Relaxed surfaces of GaCo4Ti3Ge2Fe2 (P3m1)

Miller indices refer to the conventional cell with roughly a = 4.1 Å, c = 10.1 Å. A slab's termination, or an adsorbate's site, needn't be the most stable one. Unless it was free, the lattice is the bulk crystal's, which may come from another functional.

A (01-14) slab (24 Co, 12 Fe, 6 Ga, 12 Ge and 18 Ti atoms), relaxed in r2SCAN with the first 24 atoms held:
72
Lattice="4.1592 0 0 0 16.9695 0 0 0 25.1319" pbc="T T F"
Ga 0 0.002 11.511
Co 2.08 1.409 11.524
Ti 0 2.826 11.527
Fe 2.08 4.252 11.512
Ge 0 5.653 11.53
Co 2.08 7.07 11.531
Ti 0 8.482 11.53
Fe 2.08 9.903 11.519
Ge 0 11.303 11.54
Co 2.08 12.726 11.52
Ti 0 14.138 11.522
Co 2.08 15.539 11.54
Co 0 1.397 13.62
Ga 2.08 2.83 13.592
Co 0 4.237 13.605
Ti 2.08 5.654 13.607
Fe 0 7.079 13.592
Ge 2.08 8.481 13.61
Co 0 9.897 13.612
Ti 2.08 11.31 13.61
Fe 0 12.731 13.599
Ge 2.08 14.131 13.621
Co 0 15.554 13.601
Ti 2.08 16.966 13.603
Ge 0 0.021 7.329
Ge 0 5.668 7.337
Ga 0 11.293 7.298
Fe 2.08 15.634 7.329
Co 2.08 1.371 7.433
Ti 0 2.813 7.39
Fe 2.08 4.318 7.355
Co 2.08 7.03 7.444
Ti 0 8.451 7.394
Co 2.08 12.648 7.401
Ti 0 14.144 7.389
Co 2.08 9.924 7.452
Fe 0 1.437 9.432
Ge 2.08 2.823 9.429
Co 0 4.228 9.445
Fe 0 7.09 9.436
Ge 2.08 8.48 9.446
Co 0 9.884 9.437
Ti 2.08 11.31 9.444
Co 0 12.717 9.45
Ga 2.08 14.135 9.408
Co 0 15.535 9.429
Ti 2.08 -0.001 9.456
Ti 2.08 5.649 9.466
Co 2.08 1.392 15.689
Ti 0 2.821 15.668
Co 2.08 4.239 15.698
Ga 0 5.656 15.688
Co 2.08 7.051 15.698
Ti 0 8.48 15.684
Fe 2.08 9.915 15.688
Ge 0 11.302 15.711
Co 2.08 12.711 15.692
Ti 0 14.135 15.679
Fe 2.08 15.571 15.684
Ge 0 16.956 15.725
Co 0 4.182 17.694
Ti 2.08 5.644 17.731
Co 0 7.102 17.711
Co 0 9.838 17.712
Ti 2.08 11.294 17.737
Co 0 15.503 17.718
Ti 2.08 16.954 17.748
Fe 0 1.482 17.766
Ge 2.08 2.838 17.814
Ga 2.08 8.472 17.821
Fe 0 12.798 17.776
Ge 2.08 14.152 17.793

A (0001) slab (16 Co, 8 Fe, 4 Ga, 8 Ge and 12 Ti atoms), relaxed in r2SCAN with the first 24 atoms held:
48
Lattice="4.1592 0 0 0 7.0217 0 0 0 33.963" pbc="T T F"
Ga 0 0.37 12.361
Ga 2.08 3.881 12.361
Co 0 2.744 13.233
Co 2.08 6.255 13.233
Ti 2.08 1.605 14.049
Ti 0 5.116 14.049
Co 0 0.467 14.884
Co 2.08 3.978 14.884
Ge 0 2.843 15.743
Ge 2.08 6.354 15.743
Fe 2.08 1.703 16.556
Fe 0 5.214 16.556
Ti 0 0.565 17.407
Ti 2.08 4.076 17.407
Co 0 2.939 18.245
Co 2.08 6.45 18.245
Ge 2.08 1.797 19.084
Ge 0 5.308 19.084
Fe 0 0.657 19.9
Fe 2.08 4.168 19.9
Ti 0 3.029 20.757
Ti 2.08 6.54 20.757
Co 2.08 1.886 21.594
Co 0 5.397 21.594
Ti 0 0.266 7.476
Ti 2.08 3.777 7.476
Co 0 2.601 8.306
Co 2.08 6.111 8.306
Ge 2.08 1.438 8.94
Ge 0 4.949 8.94
Fe 0 0.277 9.812
Fe 2.08 3.788 9.812
Ti 0 2.657 10.705
Ti 2.08 6.168 10.705
Co 2.08 1.504 11.523
Co 0 5.015 11.523
Ga 0 0.746 22.437
Ga 2.08 4.257 22.437
Co 0 3.114 23.287
Co 2.08 6.625 23.287
Ti 2.08 1.97 24.087
Ti 0 5.48 24.087
Co 0 0.841 25.027
Co 2.08 4.352 25.027
Ge 0 3.191 25.79
Ge 2.08 6.702 25.79
Fe 2.08 2.052 26.478
Fe 0 5.563 26.478

A (10-10) slab (16 Co, 8 Fe, 4 Ga, 8 Ge and 12 Ti atoms, net moment 0.9 μB), relaxed in r2SCAN with the first 16 atoms held:
48
Lattice="4.1592 0 0 0 10.0639 0 0 0 27.5725" pbc="T T F"
Co 2.08 0.533 12.029
Ge 2.08 3.045 12.033
Fe 2.08 5.575 12.034
Ti 2.08 8.084 12.03
Ti 0 1.327 13.202
Co 0 3.84 13.206
Ge 0 6.344 13.204
Co 0 8.856 13.198
Fe 2.08 2.141 14.373
Ti 2.08 4.636 14.373
Co 2.08 7.161 14.369
Ga 2.08 9.686 14.367
Co 0 0.402 15.537
Ge 0 2.914 15.542
Fe 0 5.444 15.542
Ti 0 7.953 15.538
Fe 2.08 2.166 7.415
Ti 2.08 4.764 7.421
Ga 2.08 9.733 7.355
Co 2.08 7.319 7.472
Co 0 0.705 8.441
Ge 0 3.166 8.435
Ti 0 8.181 8.443
Fe 0 5.675 8.503
Ti 2.08 1.429 9.698
Co 2.08 3.973 9.676
Ge 2.08 6.467 9.715
Co 2.08 8.962 9.731
Ga 0 9.825 10.821
Fe 0 2.291 10.852
Ti 0 4.764 10.854
Co 0 7.302 10.857
Ti 2.08 1.191 16.734
Co 2.08 3.688 16.735
Ge 2.08 6.21 16.725
Co 2.08 8.708 16.726
Co 0 7.05 17.815
Fe 0 1.985 17.939
Ti 0 4.546 17.855
Ga 0 9.545 17.885
Co 2.08 0.311 19.115
Ti 2.08 7.847 19.112
Ge 2.08 2.811 19.174
Fe 2.08 5.287 19.212
Co 0 3.823 20.03
Ti 0 1.218 20.14
Ge 0 6.275 20.207
Co 0 8.697 20.178
